Relaxed crystal structures

YHf4N4 (I4/m), relaxed in r2SCAN:
{"group": "I4/m", "cell": {"a": 7.347, "c": 4.498}, "sites": [["Y", "2a", 0, 0, 0], ["Hf", "8h", 0.1868, 0.3898, 0], ["N", "8h", 0.1016, 0.6886, 0]]}

LaZr4N4 (I4/m), relaxed in r2SCAN:
{"group": "I4/m", "cell": {"a": 7.604, "c": 4.573}, "sites": [["La", "2a", 0, 0, 0], ["Zr", "8h", 0.1801, 0.3887, 0], ["N", "8h", 0.1048, 0.68, 0]]}

YTi4N4 (I4/m), relaxed in r2SCAN:
{"group": "I4/m", "cell": {"a": 7.032, "c": 4.213}, "sites": [["Y", "2a", 0, 0, 0], ["Ti", "8h", 0.1762, 0.3882, 0], ["N", "8h", 0.1057, 0.6855, 0]]}
